Relaxed structures: P21/c HfO2(10-1) on P21/c As2Se3(010)

3 cells of HfO2(10-1) on 2 of As2Se3(010), with [1-11] along [100]; the film is strained by +4.3% and −3.7% in the plane and +0.4% along its normal. The learned potential PET-MAD placed the film on the substrate, for up to three pairs of terminations. DFT then relaxed up to 6 Å on each side of the interface, with the rest of the substrate held and the rest of the film rigid, and the same atoms of each slab alone.

The interface (40 As, 60 Hf, 120 O and 60 Se atoms), relaxed in r2SCAN+rVV10:
280
Lattice="8.6126 0 0 -0.1093 12.1222 0 0 0 57.6" pbc="T T F"
Se 2.314 10.37 6.61
Se 6.62 10.37 6.61
Se 2.379 4.961 6.766
Se 6.686 4.961 6.766
As 3.853 12.05 7.46
As 8.16 12.05 7.46
As 3.94 3.297 7.602
As 8.246 3.297 7.602
Se 0.331 7.639 7.659
Se 4.638 7.639 7.659
Se 2.532 1.573 8.599
Se 6.838 1.573 8.599
As 1.745 9.346 8.693
As 6.052 9.346 8.693
As 1.745 6.024 8.812
As 6.051 6.024 8.812
Se 0.171 11.004 9.517
Se 4.478 11.004 9.517
Se 0.216 4.325 9.694
Se 4.523 4.325 9.694
Se 4.123 7.921 11.594
Se 8.43 7.921 11.594
Se 4.177 1.185 11.879
Se 8.484 1.185 11.879
As 2.615 6.195 12.442
As 6.922 6.195 12.442
As 2.608 2.859 12.66
As 6.914 2.859 12.66
Se 1.806 10.65 12.706
Se 6.112 10.65 12.706
Se 4.013 4.589 13.667
Se 8.32 4.589 13.667
As 0.4 8.92 13.713
As 4.707 8.92 13.713
As 0.517 0.134 13.931
As 4.823 0.134 13.931
Se 1.97 7.246 14.494
Se 6.276 7.246 14.494
Se 2.025 1.86 14.779
Se 6.331 1.86 14.779
Se 2.172 10.262 16.585
Se 6.478 10.262 16.585
Se 2.227 4.877 16.87
Se 6.534 4.877 16.87
As 3.68 11.988 17.433
As 7.987 11.988 17.433
As 3.797 3.203 17.651
As 8.103 3.203 17.651
Se 0.184 7.533 17.697
Se 4.49 7.533 17.697
Se 2.392 1.472 18.658
Se 6.698 1.472 18.658
As 1.589 9.264 18.704
As 5.895 9.264 18.704
As 1.582 5.927 18.922
As 5.888 5.927 18.922
Se 0.02 10.938 19.485
Se 4.326 10.938 19.485
Se 0.074 4.201 19.77
Se 4.38 4.201 19.77
Se 4.123 7.921 21.576
Se 8.43 7.921 21.576
Se 4.177 1.185 21.861
Se 8.484 1.185 21.861
As 2.615 6.195 22.424
As 6.922 6.195 22.424
As 2.608 2.859 22.642
As 6.914 2.859 22.642
Se 1.806 10.65 22.688
Se 6.112 10.65 22.688
Se 4.013 4.589 23.649
Se 8.32 4.589 23.649
As 0.4 8.92 23.695
As 4.707 8.92 23.695
As 0.517 0.134 23.913
As 4.823 0.134 23.913
Se 1.97 7.246 24.476
Se 6.276 7.246 24.476
Se 2.025 1.86 24.761
Se 6.331 1.86 24.761
Se 6.265 10.376 26.5
Se 2.143 4.794 26.847
Se 2.306 10.033 26.895
As 7.737 12.046 27.112
Se 6.282 5.169 27.251
As 7.872 3.332 27.491
As 3.796 11.831 27.596
As 3.615 3.205 27.671
Se 0.009 7.569 28.153
Se 6.577 1.544 28.519
Se 2.237 1.347 28.571
As 1.452 9.325 29.013
As 1.533 5.878 29.266
Se 4.614 7.73 29.33
As 6.431 9.548 29.314
Se -0.055 11.255 29.368
As 5.88 5.681 29.548
Se 0.224 3.816 29.652
Se 4.596 11.135 29.778
Se 4.035 4.168 29.966
O 0.88 6.133 31.053
O 6.642 9.47 31.169
O 3.818 1.23 31.402
Hf 1.934 0.774 32.005
Hf 7.637 4.957 31.98
Hf 4.663 8.815 32.023
O 6.493 2.935 32.154
O 3.675 6.846 32.227
O 0.798 10.901 32.178
O 8.387 0.943 32.253
Hf 4.476 2.783 32.369
O 5.778 5.327 32.378
O 2.642 9.055 32.352
Hf 7.395 11.119 32.457
Hf 1.722 7.157 32.595
O 2.289 2.633 32.754
O 5.216 10.686 32.805
O 8.195 6.646 32.982
O -0.03 3.903 33.343
O 5.668 7.971 33.447
O 2.701 12.002 33.5
Hf 7.442 2.085 33.746
Hf 4.585 6.028 33.861
Hf 1.642 10.161 33.879
O 5.051 1.663 34.023
O 2.127 5.749 34.048
O 7.847 9.81 33.993
O 6.944 0.03 34.22
O 4.01 4.016 34.151
O 1.123 8.172 34.344
Hf 1.756 3.689 34.404
Hf 4.579 11.748 34.406
Hf 7.458 7.754 34.464
O 0.637 1.947 34.866
O 3.46 10.019 34.887
O 6.33 6.04 34.985
O 6.718 3.221 35.322
O 3.811 7.249 35.351
O 0.9 11.291 35.386
Hf 4.711 2.723 35.867
Hf 1.783 6.767 35.905
Hf 7.492 10.824 35.891
O 0.677 4.69 36.049
O 3.588 0.665 36.062
O 6.389 8.771 36.076
O 2.621 2.974 36.205
O 5.417 11.065 36.213
O 8.326 7.004 36.252
Hf 1.502 0.902 36.375
Hf 7.209 4.918 36.391
Hf 4.293 8.95 36.384
O 8.079 0.377 36.936
O 5.172 4.418 36.936
O 2.264 8.458 36.936
O 5.596 1.673 37.327
O 2.689 5.714 37.327
O 8.394 9.755 37.327
Hf 1.532 3.98 37.864
Hf 7.238 8.02 37.864
Hf 4.33 12.061 37.864
O 7.817 3.611 38.032
O 4.91 7.651 38.032
O 2.003 11.692 38.032
O 1.089 1.947 38.208
O 6.794 5.987 38.208
O 3.886 10.028 38.208
Hf 7.373 1.575 38.378
Hf 4.466 5.616 38.378
Hf 1.558 9.657 38.378
O 3.309 3.886 38.917
O 0.402 7.927 38.917
O 6.107 11.968 38.917
O 3.734 1.139 39.306
O 0.827 5.18 39.306
O 6.532 9.221 39.306
Hf 1.709 0.615 39.843
Hf 7.414 4.655 39.843
Hf 4.507 8.696 39.843
O 6.315 2.6 40.021
O 3.408 6.641 40.021
O 0.501 10.681 40.021
O 8.239 0.858 40.185
O 5.332 4.899 40.185
O 2.425 8.94 40.185
Hf 4.231 2.839 40.361
Hf 1.323 6.88 40.361
Hf 7.029 10.921 40.361
O 2.205 2.316 40.9
O 7.91 6.357 40.9
O 5.003 10.398 40.9
O 8.334 3.613 41.29
O 5.427 7.653 41.29
O 2.52 11.694 41.29
Hf 7.178 1.879 41.827
Hf 4.271 5.919 41.827
Hf 1.364 9.96 41.827
O 4.851 1.51 41.995
O 1.943 5.55 41.995
O 7.649 9.591 41.995
O 3.827 3.886 42.171
O 0.92 7.927 42.171
O 6.625 11.968 42.171
Hf 1.499 3.515 42.341
Hf 7.204 7.555 42.341
Hf 4.297 11.596 42.341
O 0.342 1.785 42.881
O 6.048 5.826 42.881
O 3.14 9.867 42.881
O 6.473 3.079 43.269
O 3.565 7.12 43.269
O 0.658 11.16 43.269
Hf 4.447 2.554 43.806
Hf 1.54 6.595 43.806
Hf 7.245 10.636 43.806
O 3.349 0.499 43.985
O 0.441 4.54 43.985
O 6.147 8.58 43.985
O 2.365 2.798 44.148
O 8.07 6.838 44.148
O 5.163 10.879 44.148
Hf 1.264 0.738 44.324
Hf 6.969 4.779 44.324
Hf 4.062 8.82 44.324
O 7.851 0.215 44.863
O 4.944 4.256 44.863
O 2.036 8.297 44.863
O 5.368 1.512 45.253
O 2.46 5.552 45.253
O 8.166 9.593 45.253
Hf 1.334 3.816 45.822
Hf 7.04 7.856 45.822
Hf 4.132 11.897 45.822
O 7.568 3.436 45.953
O 4.66 7.477 45.953
O 1.753 11.518 45.953
O 0.837 1.781 46.121
O 6.542 5.822 46.121
O 3.635 9.863 46.121
Hf 7.113 1.391 46.31
Hf 4.206 5.432 46.31
Hf 1.299 9.472 46.31
O 3.129 3.695 46.845
O 0.222 7.736 46.845
O 5.927 11.777 46.845
O 3.489 0.891 47.323
O 0.582 4.932 47.323
O 6.287 8.972 47.323
Hf 1.432 0.436 47.719
Hf 7.138 4.477 47.719
Hf 4.23 8.517 47.719
O 6.072 2.477 47.957
O 3.165 6.517 47.957
O 0.258 10.558 47.957
O 7.991 0.771 48.199
O 5.084 4.812 48.199
O 2.177 8.853 48.199
Hf 4.004 2.619 48.428
Hf 1.096 6.66 48.428
Hf 6.802 10.701 48.428
O 1.839 2.244 48.7
O 7.545 6.285 48.7
O 4.637 10.325 48.7
O 7.908 3.637 49.349
O 5 7.678 49.349
O 2.093 11.719 49.349
Hf 6.956 1.596 49.765
Hf 4.048 5.636 49.765
Hf 1.141 9.677 49.765
O 4.658 1.331 49.939
O 1.75 5.372 49.939
O 7.456 9.413 49.939
Hf 1.136 3.367 50.085
O 3.541 3.711 50.081
Hf 6.841 7.408 50.085
O 0.633 7.752 50.081
Hf 3.934 11.449 50.085
O 6.339 11.792 50.081
O 8.56 1.946 50.959
O 5.652 5.987 50.959
O 2.745 10.027 50.959

The strained slab of P21/c HfO2(10-1) alone (60 Hf and 120 O atoms), relaxed in r2SCAN+rVV10:
180
Lattice="8.6126 0 0 -0.1093 12.1222 0 0 0 33.6" pbc="T T F"
O 3.729 1.555 6.947
O 0.823 5.597 6.947
O 6.526 9.638 6.948
Hf 1.983 0.9 7.799
O 6.58 2.842 7.826
Hf 7.689 4.942 7.799
O 3.675 6.883 7.826
Hf 4.781 8.981 7.8
O 0.767 10.925 7.826
O 8.498 1.03 7.959
O 5.593 5.071 7.959
O 2.683 9.11 7.959
Hf 4.578 2.953 8.134
Hf 1.672 6.995 8.134
Hf 7.376 11.036 8.135
O 2.336 2.72 8.559
O 8.043 6.762 8.559
O 5.135 10.802 8.558
O 8.543 3.948 9.203
O 5.636 7.989 9.204
O 2.728 12.03 9.203
Hf 7.487 2.037 9.467
Hf 4.581 6.077 9.468
Hf 1.672 10.118 9.468
O 5.031 1.72 9.696
O 2.124 5.761 9.695
O 7.83 9.802 9.696
O 6.941 0.043 9.935
O 4.034 4.083 9.934
O 1.127 8.124 9.935
Hf 1.778 3.724 10.177
Hf 7.484 7.765 10.177
Hf 4.576 11.805 10.177
O 0.67 1.946 10.582
O 6.376 5.987 10.582
O 3.468 10.027 10.581
O 6.729 3.195 11.048
O 3.822 7.236 11.048
O 0.914 11.277 11.049
Hf 4.723 2.752 11.583
Hf 1.817 6.792 11.583
Hf 7.521 10.833 11.583
O 3.596 0.684 11.776
O 0.689 4.725 11.776
O 6.394 8.765 11.776
O 2.634 2.985 11.938
O 8.339 7.026 11.938
O 5.432 11.066 11.938
Hf 1.502 0.876 12.075
Hf 7.207 4.917 12.075
Hf 4.3 8.957 12.075
O 8.09 0.386 12.641
O 5.183 4.426 12.641
O 2.275 8.467 12.641
O 5.607 1.682 13.031
O 2.699 5.723 13.031
O 8.405 9.764 13.031
Hf 1.543 3.989 13.569
Hf 7.248 8.029 13.569
Hf 4.341 12.07 13.569
O 7.828 3.62 13.737
O 4.921 7.66 13.737
O 2.014 11.701 13.737
O 1.099 1.956 13.913
O 6.805 5.996 13.913
O 3.897 10.037 13.913
Hf 7.384 1.584 14.083
Hf 4.476 5.625 14.083
Hf 1.569 9.665 14.083
O 3.32 3.895 14.622
O 0.412 7.936 14.622
O 6.118 11.977 14.622
O 3.745 1.148 15.01
O 0.838 5.189 15.01
O 6.543 9.23 15.01
Hf 1.72 0.624 15.548
Hf 7.425 4.664 15.548
Hf 4.517 8.705 15.548
O 6.326 2.609 15.726
O 3.419 6.65 15.726
O 0.512 10.69 15.726
O 8.25 0.867 15.89
O 5.343 4.908 15.89
O 2.435 8.948 15.89
Hf 4.241 2.848 16.065
Hf 1.334 6.889 16.065
Hf 7.039 10.93 16.065
O 2.216 2.325 16.604
O 7.921 6.366 16.604
O 5.014 10.407 16.604
O 8.345 3.622 16.995
O 5.438 7.662 16.995
O 2.531 11.703 16.995
Hf 7.189 1.887 17.532
Hf 4.282 5.928 17.532
Hf 1.375 9.969 17.532
O 4.861 1.518 17.7
O 1.954 5.559 17.7
O 7.659 9.6 17.7
O 3.838 3.895 17.876
O 0.931 7.936 17.876
O 6.636 11.977 17.876
Hf 1.51 3.523 18.046
Hf 7.215 7.564 18.046
Hf 4.308 11.605 18.046
O 0.353 1.794 18.585
O 6.058 5.835 18.585
O 3.151 9.876 18.585
O 6.483 3.088 18.974
O 3.576 7.129 18.974
O 0.669 11.169 18.974
Hf 4.458 2.563 19.511
Hf 1.551 6.604 19.511
Hf 7.256 10.645 19.511
O 3.359 0.508 19.689
O 0.452 4.548 19.689
O 6.157 8.589 19.689
O 2.376 2.807 19.853
O 8.081 6.847 19.853
O 5.174 10.888 19.853
Hf 1.275 0.747 20.029
Hf 6.98 4.788 20.029
Hf 4.073 8.828 20.029
O 7.862 0.224 20.567
O 4.954 4.265 20.567
O 2.047 8.306 20.567
O 5.378 1.52 20.958
O 2.471 5.561 20.958
O 8.177 9.602 20.958
Hf 1.345 3.825 21.527
Hf 7.05 7.865 21.527
Hf 4.143 11.906 21.527
O 7.578 3.445 21.657
O 4.671 7.486 21.657
O 1.764 11.527 21.657
O 0.848 1.79 21.826
O 6.553 5.831 21.826
O 3.646 9.871 21.826
Hf 7.124 1.4 22.015
Hf 4.217 5.441 22.015
Hf 1.309 9.481 22.015
O 3.14 3.704 22.55
O 0.233 7.745 22.55
O 5.938 11.786 22.55
O 3.5 0.9 23.028
O 0.592 4.941 23.028
O 6.298 8.981 23.028
Hf 1.443 0.445 23.424
Hf 7.148 4.486 23.424
Hf 4.241 8.526 23.424
O 6.083 2.486 23.662
O 3.176 6.526 23.662
O 0.268 10.567 23.662
O 8.002 0.78 23.904
O 5.095 4.821 23.904
O 2.188 8.862 23.904
Hf 4.015 2.628 24.132
Hf 1.107 6.669 24.132
Hf 6.812 10.709 24.132
O 1.85 2.253 24.405
O 7.555 6.293 24.405
O 4.648 10.334 24.405
O 7.918 3.646 25.053
O 5.011 7.687 25.053
O 2.104 11.728 25.053
Hf 6.967 1.605 25.47
Hf 4.059 5.645 25.47
Hf 1.152 9.686 25.47
O 4.669 1.34 25.643
O 1.761 5.381 25.643
O 7.467 9.422 25.643
Hf 1.147 3.376 25.79
O 3.551 3.72 25.785
Hf 6.852 7.417 25.79
O 0.644 7.76 25.785
Hf 3.945 11.458 25.79
O 6.349 11.801 25.785
O 8.571 1.955 26.664
O 5.663 5.995 26.664
O 2.756 10.036 26.664
